Relaxed point defects in BiRhTe (P213)

Each is one defect in a periodic cell, named by the atoms that it adds and removes. Nearby atoms may have rearranged, and its site needn't be the most stable one. Unless it was free, the lattice is the bulk crystal's, which may come from another functional.

One Bi vacancy (Bi15Rh16Te16, charge +1), relaxed in r2SCAN+rVV10:
47
Lattice="6.5373 -6.5373 -6.5373 6.5373 6.5373 -6.5373 6.5373 -6.5373 6.5373" pbc="T T T"
Bi 9.045 -0.764 -9.011
Rh 11.509 -1.583 -8.132
Bi 10.622 -4.014 -7.34
Bi 17.086 -4.027 -7.314
Te 13.876 -2.475 -7.326
Te 7.353 4.137 -7.303
Bi 13.855 -5.779 -5.765
Bi 7.304 0.774 -5.799
Te 17.219 -7.321 -5.733
Te 10.591 -0.806 -5.726
Rh 8.2 -1.711 -4.962
Rh 11.354 -4.966 -4.892
Rh 14.746 -1.695 -4.944
Rh 8.265 4.752 -4.876
Rh 17.858 -4.873 -4.841
Rh 11.39 1.591 -4.826
Te 8.769 -4.277 -4.303
Te 15.534 -4.049 -4.09
Bi 5.787 4.018 -4.051
Bi 12.3 -9.01 -4.037
Bi 5.747 -2.458 -4.021
Bi 12.258 -2.517 -4.038
Te 8.999 2.429 -4.042
Bi 9.063 -7.325 -2.477
Te 5.75 -5.74 -2.488
Te 12.271 -5.724 -2.497
Bi 9.05 -0.819 -2.528
Te 5.748 0.792 -2.482
Rh 8.112 -4.853 -1.699
Rh 14.685 -4.815 -1.69
Rh 8.124 1.669 -1.679
Rh 11.497 -8.115 -1.594
Rh 4.966 -1.584 -1.592
Rh 11.497 -1.594 -1.6
Te 13.881 -9.03 -0.808
Bi 4.074 -4.042 -0.765
Bi 10.571 -4.037 -0.826
Te 7.366 -2.478 -0.801
Te 10.599 -7.325 0.794
Bi 7.304 -5.759 0.778
Te 4.042 -0.807 0.786
Rh 8.254 -1.687 1.622
Rh 11.384 -4.944 1.651
Te 9.034 -4.087 2.462
Bi 9.049 -7.309 4.017
Te 5.759 -5.74 4.153
Rh 8.205 -4.832 4.789

One Rh vacancy (Bi16Rh15Te16, charge -1), relaxed in r2SCAN+rVV10:
47
Lattice="6.5373 -6.5373 -6.5373 6.5373 6.5373 -6.5373 6.5373 -6.5373 6.5373" pbc="T T T"
Bi 9.045 -0.788 -9.046
Rh 14.659 -4.861 -8.213
Rh 11.483 -1.587 -8.147
Bi 17.133 -4.086 -7.34
Bi 10.578 -4.042 -7.302
Te 13.863 -2.469 -7.33
Bi 7.288 -5.776 -5.778
Bi 13.83 -5.764 -5.767
Bi 7.3 0.763 -5.758
Te 10.614 -0.802 -5.737
Rh 14.746 -1.686 -4.955
Rh 17.917 -4.959 -4.864
Rh 8.2 -1.681 -4.929
Rh 11.387 1.618 -4.89
Rh 8.212 4.846 -4.933
Rh 11.391 -4.937 -4.849
Te 9.004 -4.071 -4.071
Te 15.543 -4.084 -4.079
Te 9.001 2.469 -4.071
Bi 5.727 4.052 -4.067
Bi 5.767 -2.485 -4.049
Bi 12.37 -2.468 -4.006
Bi 9.038 -7.311 -2.49
Te 5.747 -5.735 -2.481
Bi 2.49 -0.806 -2.479
Bi 9.12 -0.755 -2.516
Te 5.75 0.804 -2.457
Te 12.268 -5.716 -2.439
Rh 8.143 -4.857 -1.68
Rh 14.685 -4.868 -1.681
Rh 11.488 -8.148 -1.621
Rh 4.946 -1.585 -1.613
Te 13.881 -9.016 -0.808
Bi 4.04 -4.027 -0.791
Te 13.843 -2.53 -0.812
Te 7.36 -2.446 -0.819
Bi 10.576 -3.982 -0.713
Bi 7.312 -5.742 0.748
Te 10.548 -0.805 0.738
Te 10.608 -7.343 0.773
Te 4.054 -0.8 0.772
Rh 8.205 -1.698 1.623
Rh 11.378 -4.978 1.667
Te 9.007 -4.078 2.474
Bi 5.757 -2.492 2.483
Te 5.768 -5.767 3.99
Rh 8.132 -4.854 4.854

One Rh vacancy (Bi16Rh15Te16, charge -3), loosely relaxed in r2SCAN+rVV10:
47
Lattice="6.5373 -6.5373 -6.5373 6.5373 6.5373 -6.5373 6.5373 -6.5373 6.5373" pbc="T T T"
Bi 9.046 -0.775 -9.039
Te 12.279 0.788 -9.01
Rh 14.635 -4.856 -8.214
Rh 11.483 -1.598 -8.162
Bi 17.127 -4.084 -7.343
Bi 10.593 -4.042 -7.322
Te 7.348 -2.475 -7.347
Te 13.855 -2.459 -7.329
Te 7.315 4.019 -7.314
Bi 7.305 -5.772 -5.764
Bi 13.84 -5.77 -5.772
Bi 7.307 0.756 -5.771
Te 10.635 -0.824 -5.717
Rh 14.745 -1.685 -4.959
Rh 11.404 -4.945 -4.903
Rh 17.927 -4.946 -4.87
Rh 8.196 -1.672 -4.925
Rh 11.387 1.623 -4.887
Te 9.017 -4.055 -4.073
Te 15.539 -4.065 -4.1
Bi 5.762 -2.49 -4.06
Te 8.984 2.474 -4.086
Bi 5.738 4.055 -4.09
Bi 12.34 -2.532 -3.957
Bi 9.032 -7.3 -2.464
Bi 9.127 -0.703 -2.494
Te 12.273 0.738 -2.524
Te 5.735 0.78 -2.473
Te 12.25 -5.713 -2.448
Rh 14.668 -11.384 -1.669
Rh 8.153 -4.862 -1.66
Rh 14.697 -4.866 -1.685
Rh 11.494 -8.152 -1.622
Rh 4.935 -1.605 -1.621
Bi 4.041 -4.04 -0.792
Te 7.366 -2.437 -0.825
Bi 10.58 -3.945 -0.741
Te 10.613 -7.341 0.77
Bi 7.309 -5.767 0.765
Te 4.067 -0.817 0.781
Te 10.552 -0.788 0.755
Rh 11.386 -4.969 1.639
Rh 1.692 -1.678 1.618
Rh 8.212 -1.686 1.63
Te 8.993 -4.087 2.463
Bi 5.76 -2.501 2.475
Bi 8.997 -7.341 4.066

One Rh vacancy (Bi16Rh15Te16, charge -2, atomic moments summing to 0.8 μB), relaxed in r2SCAN+rVV10:
47
Lattice="6.5373 -6.5373 -6.5373 6.5373 6.5373 -6.5373 6.5373 -6.5373 6.5373" pbc="T T T"
Bi 9.042 -0.783 -9.042
Rh 14.647 -4.852 -8.213
Rh 11.483 -1.589 -8.155
Bi 17.135 -4.084 -7.352
Bi 10.586 -4.042 -7.32
Te 7.346 -2.481 -7.345
Te 13.861 -2.458 -7.333
Bi 7.297 -5.772 -5.77
Bi 13.835 -5.769 -5.771
Bi 7.307 0.76 -5.756
Te 10.621 -0.814 -5.728
Rh 14.75 -1.689 -4.955
Rh 11.396 -4.934 -4.876
Rh 17.92 -4.948 -4.876
Rh 8.198 -1.678 -4.925
Rh 11.387 1.614 -4.891
Rh 8.217 4.852 -4.93
Te 9.005 -4.065 -4.067
Te 15.538 -4.08 -4.085
Te 8.998 2.477 -4.076
Bi 5.731 4.047 -4.077
Bi 5.766 -2.49 -4.048
Bi 12.358 -2.495 -3.993
Bi 9.041 -7.307 -2.486
Te 5.738 -5.738 -2.482
Bi 2.478 -0.799 -2.478
Bi 9.12 -0.724 -2.502
Te 12.29 0.747 -2.535
Te 5.746 0.79 -2.468
Te 12.256 -5.711 -2.443
Rh 14.667 -11.389 -1.676
Rh 8.146 -4.868 -1.666
Rh 14.688 -4.87 -1.678
Rh 11.495 -8.146 -1.621
Rh 4.94 -1.592 -1.612
Bi 4.039 -4.034 -0.792
Te 13.854 -2.52 -0.802
Te 7.364 -2.445 -0.826
Bi 10.576 -3.961 -0.726
Te 10.614 -7.348 0.775
Bi 7.315 -5.756 0.763
Te 4.059 -0.801 0.785
Te 10.547 -0.798 0.755
Rh 8.203 -1.693 1.627
Rh 11.38 -4.978 1.651
Te 9.003 -4.079 2.471
Bi 5.754 -2.503 2.481

One interstitial Bi atom (Bi17Rh16Te16, charge +3), loosely relaxed in r2SCAN+rVV10:
49
Lattice="6.5373 -6.5373 -6.5373 6.5373 6.5373 -6.5373 6.5373 -6.5373 6.5373" pbc="T T T"
Rh 11.352 1.554 -11.328
Bi 8.977 -0.742 -8.957
Te 12.212 0.758 -8.9
Bi 10.852 -4.248 -8.781
Rh 14.686 -4.878 -8.119
Rh 11.449 -1.624 -8.092
Te 7.36 4.083 -7.266
Bi 17.089 -4.045 -7.215
Te 13.828 -2.533 -7.248
Bi 10.553 2.504 -7.21
Bi 9.938 -3.472 -6.295
Te 10.6 -7.254 -5.708
Te 17.062 -7.299 -5.668
Bi 7.27 -5.751 -5.666
Bi 13.76 -5.728 -5.666
Bi 7.337 0.775 -5.711
Te 10.614 -0.649 -5.616
Rh 8.255 -8.168 -4.894
Rh 14.689 -8.154 -4.866
Rh 8.185 -1.715 -4.847
Rh 14.736 -1.706 -4.848
Rh 4.862 1.564 -4.816
Rh 11.376 1.649 -4.738
Rh 11.352 -4.969 -4.624
Bi 5.823 4.15 -4.152
Bi 12.215 -8.956 -3.978
Te 15.503 -4.081 -3.982
Bi 5.701 -2.583 -4.002
Te 9.003 2.503 -3.974
Bi 12.305 -2.49 -3.898
Te 8.876 -4.148 -3.709
Te 6.198 0.309 -2.644
Bi 8.969 -7.342 -2.386
Bi 2.495 -0.781 -2.425
Bi 9.134 -0.836 -2.402
Te 12.266 -5.754 -2.316
Rh 14.624 -11.355 -1.604
Rh 14.655 -4.836 -1.582
Rh 11.408 -8.105 -1.511
Rh 8.017 -4.916 -1.453
Rh 4.938 -1.639 -1.515
Rh 11.525 -1.597 -1.469
Te 13.732 -8.957 -0.757
Bi 10.559 -4.058 -0.679
Te 7.315 -2.479 -0.682
Te 10.575 -7.35 0.873
Bi 7.172 -5.902 0.86
Te 8.759 -4.022 2.371
Te 5.734 -5.732 4.185

One interstitial Bi atom (Bi17Rh16Te16, charge +5), loosely relaxed in r2SCAN+rVV10:
49
Lattice="6.5373 -6.5373 -6.5373 6.5373 6.5373 -6.5373 6.5373 -6.5373 6.5373" pbc="T T T"
Te 12.104 0.857 -8.528
Rh 11.46 -1.547 -8.145
Bi 10.781 -3.947 -7.524
Te 13.861 -2.46 -7.383
Bi 17.067 -4.02 -7.348
Te 7.356 -2.485 -7.339
Bi 10.341 2.691 -7.187
Bi 8.802 -5.833 -6.322
Bi 13.84 -5.765 -5.814
Bi 7.288 0.767 -5.822
Te 10.531 -0.784 -5.748
Rh 11.33 -4.971 -4.967
Rh 8.17 -1.691 -4.963
Rh 14.698 -1.654 -5.038
Rh 17.597 -4.853 -4.865
Rh 11.341 1.578 -4.85
Bi 6.716 -6.038 -4.472
Te 15.352 -3.985 -4.086
Bi 5.679 -2.486 -4.094
Bi 12.238 -2.48 -4.112
Te 8.956 2.458 -4.073
Bi 5.676 4.009 -4.099
Te 9.059 -3.915 -4.007
Te 5.765 0.738 -2.586
Bi 15.525 -7.26 -2.518
Te 12.246 -5.751 -2.539
Bi 8.998 -0.754 -2.521
Bi 9.111 -7.333 -2.429
Te 12.258 0.78 -2.448
Rh 8.08 -4.861 -1.712
Rh 14.577 -4.781 -1.702
Rh 8.076 1.701 -1.701
Rh 11.525 -8.131 -1.585
Rh 4.944 -1.58 -1.649
Rh 11.448 -1.575 -1.64
Bi 10.565 -4.047 -0.865
Te 7.321 -2.475 -0.838
Te 13.809 -2.385 -0.815
Te 10.527 -0.762 0.718
Te 10.584 -7.311 0.757
Bi 7.275 -5.749 0.77
Te 4.418 -0.971 0.852
Rh 11.398 -4.963 1.595
Rh 1.722 -1.677 1.618
Rh 8.214 -1.688 1.571
Te 9.067 -4.032 2.314
Bi 5.919 -2.687 2.676
Bi 9.023 -7.345 3.875
Rh 8.148 -4.752 4.576

One interstitial Rh atom (Bi16Rh17Te16, charge +1), relaxed in r2SCAN+rVV10:
49
Lattice="6.5373 -6.5373 -6.5373 6.5373 6.5373 -6.5373 6.5373 -6.5373 6.5373" pbc="T T T"
Bi 12.313 -2.463 -10.566
Rh 11.386 -1.376 -8.307
Te 14.144 -2.577 -7.47
Bi 10.554 -4.2 -7.284
Te 7.36 -2.467 -7.34
Te 7.363 4.088 -7.253
Rh 12.142 -2.431 -6.097
Bi 7.316 -5.763 -5.762
Bi 13.874 -5.803 -5.791
Te 10.419 -0.638 -5.84
Bi 7.274 0.777 -5.755
Te 17.121 -7.322 -5.718
Rh 14.753 -1.749 -4.959
Rh 11.433 -5.001 -4.858
Rh 17.923 -4.943 -4.903
Rh 8.183 -1.682 -4.938
Rh 11.373 1.617 -4.872
Rh 4.836 1.59 -4.835
Te 9.008 -4.062 -4.069
Te 15.548 -4.099 -4.083
Bi 5.739 -2.489 -4.065
Te 9.01 2.462 -4.084
Bi 12.359 -2.647 -3.659
Bi 9.096 -7.247 -2.557
Bi 15.483 -7.254 -2.549
Te 5.697 -5.664 -2.549
Bi 9.038 -0.828 -2.495
Te 5.784 0.78 -2.495
Te 12.292 0.755 -2.502
Te 12.257 -5.729 -2.428
Rh 8.088 -4.886 -1.687
Rh 14.625 -4.823 -1.671
Rh 8.2 1.607 -1.722
Rh 11.51 -8.115 -1.617
Rh 4.955 -1.584 -1.625
Rh 11.468 -1.589 -1.491
Bi 10.644 -10.605 -0.816
Bi 4.021 -4.015 -0.786
Te 7.321 -2.5 -0.803
Bi 10.527 -4.059 -0.713
Bi 7.238 -5.861 0.748
Te 10.578 -7.334 0.795
Te 4.093 -0.815 0.786
Rh 1.709 -1.671 1.614
Rh 8.204 -1.705 1.58
Te 8.97 -4.104 2.445
Bi 5.775 -2.496 2.497
Bi 9.025 -7.331 4.036
Rh 8.117 -4.865 4.86

One interstitial Rh atom (Bi16Rh17Te16, charge +3), relaxed in r2SCAN+rVV10:
49
Lattice="6.5373 -6.5373 -6.5373 6.5373 6.5373 -6.5373 6.5373 -6.5373 6.5373" pbc="T T T"
Bi 12.331 -2.463 -10.601
Rh 11.456 -1.416 -8.28
Te 14.082 -2.444 -7.543
Bi 10.478 -4.298 -7.277
Te 7.357 -2.467 -7.345
Bi 10.575 2.491 -7.32
Te 7.376 4.099 -7.241
Rh 12.124 -2.636 -6.055
Te 10.491 -0.729 -5.876
Bi 7.305 -5.756 -5.767
Bi 13.851 -5.793 -5.775
Bi 7.278 0.799 -5.754
Te 17.111 -7.303 -5.711
Rh 8.209 -1.653 -4.968
Rh 14.731 -1.725 -4.996
Rh 17.924 -4.942 -4.889
Rh 11.391 1.532 -4.868
Rh 11.384 -5.027 -4.833
Te 15.549 -4.088 -4.099
Te 8.992 -4.044 -4.078
Bi 5.753 -2.47 -4.065
Te 9.019 2.466 -4.082
Bi 12.463 -2.66 -3.584
Bi 9.142 -7.192 -2.598
Te 5.722 -5.668 -2.554
Bi 15.501 -7.254 -2.538
Bi 9.024 -0.794 -2.495
Te 5.758 0.78 -2.512
Te 12.251 0.762 -2.474
Te 12.252 -5.728 -2.421
Rh 8.093 -4.852 -1.691
Rh 14.621 -4.797 -1.684
Rh 8.142 1.666 -1.706
Rh 11.512 -8.121 -1.613
Rh 4.944 -1.567 -1.613
Rh 11.46 -1.579 -1.468
Bi 10.601 -10.582 -0.792
Te 7.313 -2.471 -0.806
Bi 10.526 -4.048 -0.711
Bi 7.294 -5.797 0.742
Te 10.574 -7.34 0.785
Te 4.104 -0.85 0.799
Rh 1.722 -1.662 1.608
Rh 8.206 -1.699 1.581
Rh 11.369 -4.96 1.694
Te 8.978 -4.088 2.451
Bi 5.783 -2.531 2.512
Bi 9.014 -7.338 4.025
Rh 8.078 -4.88 4.835

One interstitial Rh atom (Bi16Rh17Te16, charge -1), loosely relaxed in r2SCAN+rVV10:
49
Lattice="6.5373 -6.5373 -6.5373 6.5373 6.5373 -6.5373 6.5373 -6.5373 6.5373" pbc="T T T"
Bi 12.287 -2.498 -10.568
Rh 11.295 -1.47 -8.35
Bi 10.597 -3.978 -7.361
Te 14.209 -2.595 -7.435
Te 7.366 4.086 -7.246
Rh 12.278 -2.217 -6.043
Te 10.383 -0.63 -5.855
Bi 7.314 -5.758 -5.762
Bi 13.85 -5.799 -5.796
Bi 7.253 0.766 -5.765
Te 17.113 -7.33 -5.718
Rh 17.928 -4.954 -4.876
Rh 11.41 -4.949 -4.897
Rh 14.831 -1.762 -4.858
Rh 8.171 -1.695 -4.931
Rh 11.35 1.62 -4.873
Te 9.001 -4.055 -4.075
Te 15.559 -4.127 -4.059
Bi 5.737 -2.492 -4.056
Te 8.995 2.455 -4.084
Bi 12.397 -2.67 -3.652
Bi 15.444 -7.289 -2.577
Bi 9.093 -7.249 -2.555
Te 5.73 -5.727 -2.518
Te 12.256 -5.743 -2.453
Bi 2.509 -0.767 -2.464
Bi 9.044 -0.838 -2.502
Te 5.769 0.793 -2.465
Te 12.31 0.756 -2.507
Rh 14.66 -11.391 -1.66
Rh 8.109 -4.886 -1.674
Rh 14.623 -4.837 -1.672
Rh 8.211 1.592 -1.716
Rh 11.496 -8.133 -1.633
Rh 4.956 -1.579 -1.612
Rh 11.476 -1.592 -1.498
Bi 10.656 -10.62 -0.804
Te 13.865 -9.017 -0.8
Bi 4.042 -4.025 -0.81
Te 7.317 -2.516 -0.812
Bi 10.538 -4.062 -0.715
Bi 7.182 -5.955 0.728
Te 10.595 -7.33 0.78
Te 4.072 -0.775 0.77
Rh 1.695 -1.671 1.626
Rh 8.173 -1.709 1.558
Rh 11.375 -4.949 1.691
Te 8.949 -4.114 2.435
Bi 5.752 -2.505 2.465

One interstitial Rh atom (Bi16Rh17Te16, charge -3), loosely relaxed in r2SCAN+rVV10:
49
Lattice="6.5373 -6.5373 -6.5373 6.5373 6.5373 -6.5373 6.5373 -6.5373 6.5373" pbc="T T T"
Rh 11.376 -1.49 -8.351
Te 14.084 -2.552 -7.453
Bi 10.574 -4.022 -7.365
Te 7.353 4.092 -7.235
Rh 12.149 -2.365 -5.98
Bi 13.844 -5.77 -5.783
Te 10.401 -0.635 -5.824
Bi 7.257 0.777 -5.767
Te 17.108 -7.328 -5.707
Bi 7.323 -5.746 -5.744
Rh 11.378 -4.994 -4.915
Rh 17.929 -4.943 -4.896
Rh 8.147 -1.673 -4.941
Rh 11.367 1.633 -4.874
Te 15.575 -4.087 -4.065
Te 9.019 -4.024 -4.057
Bi 5.745 -2.499 -4.055
Te 9.001 2.473 -4.079
Bi 5.768 4.022 -4.042
Bi 12.525 -2.772 -3.583
Bi 15.498 -7.279 -2.559
Bi 9.102 -7.235 -2.549
Te 12.267 -5.775 -2.475
Te 5.735 -5.723 -2.53
Bi 2.494 -0.764 -2.484
Bi 9.059 -0.81 -2.517
Te 12.304 0.744 -2.516
Te 5.772 0.78 -2.481
Rh 14.652 -11.388 -1.66
Rh 8.103 -4.871 -1.659
Rh 14.638 -4.846 -1.656
Rh 8.197 1.611 -1.708
Rh 11.491 -8.14 -1.625
Rh 4.947 -1.586 -1.618
Rh 11.456 -1.573 -1.508
Bi 10.637 -10.614 -0.817
Te 13.866 -9 -0.811
Bi 4.041 -4.035 -0.808
Te 7.324 -2.484 -0.818
Bi 10.549 -4.064 -0.744
Te 10.591 -7.339 0.767
Bi 7.218 -5.906 0.752
Te 4.056 -0.81 0.768
Rh 8.278 -8.26 1.622
Rh 1.696 -1.675 1.625
Rh 8.173 -1.694 1.572
Rh 11.366 -4.949 1.668
Te 8.953 -4.098 2.43
Bi 5.757 -2.503 2.478

One interstitial Rh atom (Bi16Rh17Te16, charge +2, atomic moments summing to 0.8 μB), loosely relaxed in r2SCAN+rVV10:
49
Lattice="6.5373 -6.5373 -6.5373 6.5373 6.5373 -6.5373 6.5373 -6.5373 6.5373" pbc="T T T"
Bi 12.324 -2.466 -10.592
Rh 11.434 -1.401 -8.302
Te 14.103 -2.513 -7.52
Bi 10.515 -4.256 -7.287
Te 7.356 -2.47 -7.341
Te 7.371 4.085 -7.253
Rh 12.114 -2.536 -6.081
Te 10.453 -0.677 -5.851
Bi 7.306 -5.76 -5.763
Bi 13.862 -5.798 -5.781
Te 17.121 -7.311 -5.712
Bi 7.276 0.787 -5.749
Rh 8.193 -1.668 -4.955
Rh 14.729 -1.737 -4.986
Rh 17.919 -4.938 -4.895
Rh 11.375 1.581 -4.869
Rh 11.409 -5.008 -4.845
Te 8.999 -4.053 -4.071
Te 15.541 -4.092 -4.086
Bi 5.75 -2.484 -4.06
Te 9.012 2.467 -4.079
Bi 12.396 -2.635 -3.631
Bi 9.12 -7.219 -2.583
Bi 15.497 -7.26 -2.541
Te 5.715 -5.663 -2.548
Bi 9.03 -0.812 -2.495
Te 5.777 0.774 -2.5
Te 12.271 0.76 -2.487
Te 12.266 -5.723 -2.425
Rh 8.096 -4.868 -1.682
Rh 14.638 -4.822 -1.664
Rh 8.175 1.633 -1.71
Rh 11.512 -8.113 -1.616
Rh 4.944 -1.578 -1.622
Rh 11.463 -1.584 -1.48
Bi 10.627 -10.591 -0.807
Bi 4.037 -4.028 -0.782
Te 7.316 -2.484 -0.808
Bi 10.533 -4.053 -0.712
Te 10.578 -7.343 0.794
Bi 7.265 -5.814 0.752
Te 4.1 -0.828 0.792
Rh 1.715 -1.667 1.604
Rh 8.211 -1.704 1.579
Rh 11.373 -4.958 1.7
Te 8.977 -4.096 2.454
Bi 5.782 -2.511 2.503
Bi 9.011 -7.34 4.025
Rh 8.097 -4.877 4.852

One interstitial Te atom (Bi16Rh16Te17, charge +2), loosely relaxed in r2SCAN+rVV10:
49
Lattice="6.5373 -6.5373 -6.5373 6.5373 6.5373 -6.5373 6.5373 -6.5373 6.5373" pbc="T T T"
Bi 9.042 -0.83 -9.01
Te 12.149 0.687 -8.876
Rh 14.69 -4.837 -8.182
Rh 11.483 -1.657 -8.09
Te 13.915 -2.467 -7.357
Te 7.394 3.94 -7.373
Te 7.352 -2.506 -7.335
Bi 10.537 -4.061 -7.239
Bi 7.095 -6.227 -6.171
Bi 13.934 -5.802 -5.754
Te 10.603 -7.287 -5.698
Te 10.661 -0.825 -5.715
Bi 7.366 0.75 -5.74
Rh 11.547 -4.983 -4.856
Rh 17.909 -5.007 -4.87
Rh 8.237 -1.72 -4.918
Rh 11.391 1.58 -4.905
Rh 8.258 4.761 -4.948
Rh 4.928 1.552 -4.801
Te 7.309 -4.226 -4.202
Te 15.607 -4.069 -4.065
Bi 12.549 -2.434 -4.062
Bi 5.552 -2.033 -4.035
Te 9.052 2.449 -4.046
Bi 5.792 4.004 -4.008
Te 9.852 -3.608 -3.622
Bi 9.048 -7.299 -2.552
Bi 2.525 -0.769 -2.495
Te 12.341 -5.774 -2.441
Bi 9.053 -0.693 -2.445
Te 5.763 0.85 -2.388
Rh 14.724 -4.922 -1.688
Rh 8.104 -4.845 -1.723
Rh 11.514 -8.141 -1.624
Rh 11.58 -1.574 -1.607
Rh 4.961 -1.523 -1.524
Bi 10.589 -10.575 -0.775
Te 7.353 -2.457 -0.774
Bi 4.042 -3.993 -0.744
Bi 10.631 -4.005 -0.64
Te 10.471 -7.141 0.557
Bi 7.342 -5.735 0.766
Te 10.591 -0.841 0.805
Rh 8.328 -8.186 1.559
Rh 8.25 -1.733 1.632
Te 9.052 -4.089 2.484
Bi 5.777 -2.502 2.474
Te 5.719 -5.716 3.998
Rh 8.127 -4.879 4.835

One interstitial Te atom (Bi16Rh16Te17, charge +4), loosely relaxed in r2SCAN+rVV10:
49
Lattice="6.5373 -6.5373 -6.5373 6.5373 6.5373 -6.5373 6.5373 -6.5373 6.5373" pbc="T T T"
Bi 12.291 -2.428 -10.589
Rh 14.659 -4.792 -8.218
Rh 8.223 1.848 -8.204
Rh 11.441 -1.528 -8.14
Bi 10.46 -4.011 -7.391
Te 7.383 4.201 -7.327
Te 13.362 -2.734 -6.848
Bi 7.206 0.868 -5.854
Bi 7.313 -5.672 -5.818
Te 10.579 -0.685 -5.778
Te 17.156 -7.253 -5.735
Bi 13.85 -5.748 -5.735
Rh 8.154 -1.48 -5.06
Rh 8.288 -8.129 -4.93
Rh 11.309 -4.871 -4.887
Rh 4.887 -4.888 -4.84
Te 9.067 2.417 -4.285
Te 8.902 -3.737 -4.233
Te 15.562 -3.971 -4.073
Bi 5.733 -2.382 -4.131
Bi 12.226 -2.395 -3.953
Te 9.688 -6.3 -3.13
Bi 15.588 -7.201 -2.535
Te 5.83 -5.734 -2.511
Te 12.479 -5.586 -2.46
Bi 9.026 -0.667 -2.529
Te 5.734 0.886 -2.528
Bi 8.78 -8.7 -2.166
Rh 8.194 -4.676 -1.761
Rh 14.599 -11.307 -1.734
Rh 11.459 -8.011 -1.691
Rh 5.004 -1.491 -1.711
Rh 11.499 -1.445 -1.574
Te 13.83 -8.897 -0.885
Bi 4.167 -3.964 -0.867
Bi 10.625 -3.888 -0.775
Te 7.345 -2.38 -0.847
Bi 10.681 -10.658 -0.735
Te 4.144 -0.763 0.622
Te 10.544 -7.243 0.734
Bi 7.366 -5.696 0.678
Rh 8.192 -8.151 1.614
Rh 4.92 -4.882 1.585
Rh 11.364 -4.86 1.629
Rh 8.251 -1.617 1.562
Te 8.991 -3.992 2.416
Bi 5.809 -2.426 2.418
Bi 9.045 -7.204 3.997
Te 5.765 -5.671 3.965

Bi in place of one Rh atom (Bi17Rh15Te16, charge +2), relaxed in r2SCAN+rVV10:
48
Lattice="6.5373 -6.5373 -6.5373 6.5373 6.5373 -6.5373 6.5373 -6.5373 6.5373" pbc="T T T"
Rh 11.411 1.609 -11.395
Bi 9.051 -0.786 -9.011
Te 12.276 0.785 -9.019
Rh 14.624 -4.802 -8.183
Rh 11.498 -1.582 -8.149
Te 13.886 -2.43 -7.36
Bi 17.116 -4.051 -7.31
Bi 10.58 -4.009 -7.313
Te 7.344 -2.456 -7.338
Te 7.561 4.001 -7.269
Bi 7.324 -5.751 -5.753
Bi 13.847 -5.768 -5.762
Bi 7.314 0.768 -5.771
Te 10.6 -0.777 -5.747
Te 17.082 -7.275 -5.528
Rh 8.189 -1.687 -4.971
Rh 11.386 -4.991 -4.914
Rh 11.392 1.628 -4.913
Rh 4.865 1.531 -4.818
Bi 12.423 -2.624 -4.382
Te 9.018 -4.062 -4.066
Te 15.56 -4.061 -4.07
Te 9.017 2.485 -4.079
Bi 5.774 -2.513 -4.031
Bi 5.792 4.009 -4.034
Bi 8.712 -0.642 -2.602
Bi 9.053 -7.306 -2.489
Te 12.273 -5.717 -2.468
Bi 2.512 -0.741 -2.504
Te 5.701 0.8 -2.432
Rh 14.695 -11.346 -1.651
Rh 8.101 -4.901 -1.683
Rh 14.688 -4.88 -1.693
Bi 11.378 -1.696 -1.722
Rh 11.502 -8.118 -1.599
Rh 4.95 -1.584 -1.607
Bi 4.072 -4.035 -0.816
Te 7.331 -2.479 -0.792
Bi 10.469 -4.32 -0.651
Te 10.651 -7.377 0.822
Bi 7.315 -5.756 0.77
Te 4.074 -0.803 0.777
Rh 8.277 -8.19 1.575
Rh 1.712 -1.67 1.631
Rh 8.199 -1.7 1.606
Te 9.009 -4.059 2.486
Bi 5.743 -2.471 2.471
Te 5.82 -5.545 3.974

Bi in place of one Rh atom (Bi17Rh15Te16, charge +4), loosely relaxed in r2SCAN+rVV10:
48
Lattice="6.5373 -6.5373 -6.5373 6.5373 6.5373 -6.5373 6.5373 -6.5373 6.5373" pbc="T T T"
Bi 9.042 -0.782 -9.001
Te 12.285 0.772 -9.016
Rh 14.631 -4.795 -8.187
Rh 11.488 -1.582 -8.125
Bi 17.11 -4.05 -7.314
Bi 10.563 -4.024 -7.302
Te 13.877 -2.428 -7.345
Te 7.554 4.01 -7.302
Bi 7.317 -5.759 -5.77
Bi 13.844 -5.764 -5.763
Te 10.569 -0.763 -5.752
Bi 7.306 0.781 -5.773
Te 17.09 -7.3 -5.499
Rh 8.189 -1.69 -4.972
Rh 11.395 -4.971 -4.878
Rh 17.934 -4.973 -4.863
Rh 11.394 1.613 -4.914
Rh 4.869 1.533 -4.814
Bi 12.428 -2.586 -4.4
Bi 12.296 -8.995 -4.055
Te 9.02 -4.071 -4.065
Te 15.559 -4.068 -4.067
Te 9.033 2.484 -4.07
Bi 5.766 -2.539 -4.033
Bi 5.819 3.998 -4.009
Bi 8.693 -0.65 -2.61
Bi 9.06 -7.323 -2.523
Te 12.278 -5.723 -2.475
Bi 2.547 -0.74 -2.516
Te 5.721 0.802 -2.436
Rh 14.676 -11.335 -1.677
Rh 8.095 -4.891 -1.71
Rh 14.671 -4.871 -1.698
Rh 11.486 -8.107 -1.6
Bi 11.357 -1.673 -1.641
Rh 4.961 -1.582 -1.599
Te 13.87 -8.984 -0.797
Bi 4.07 -4.032 -0.807
Te 7.331 -2.489 -0.781
Bi 10.471 -4.322 -0.664
Te 10.644 -7.383 0.825
Bi 7.315 -5.741 0.752
Te 4.081 -0.79 0.777
Rh 8.281 -8.189 1.583
Rh 1.715 -1.676 1.605
Rh 8.215 -1.704 1.595
Te 9.036 -4.061 2.487
Te 5.83 -5.541 3.954
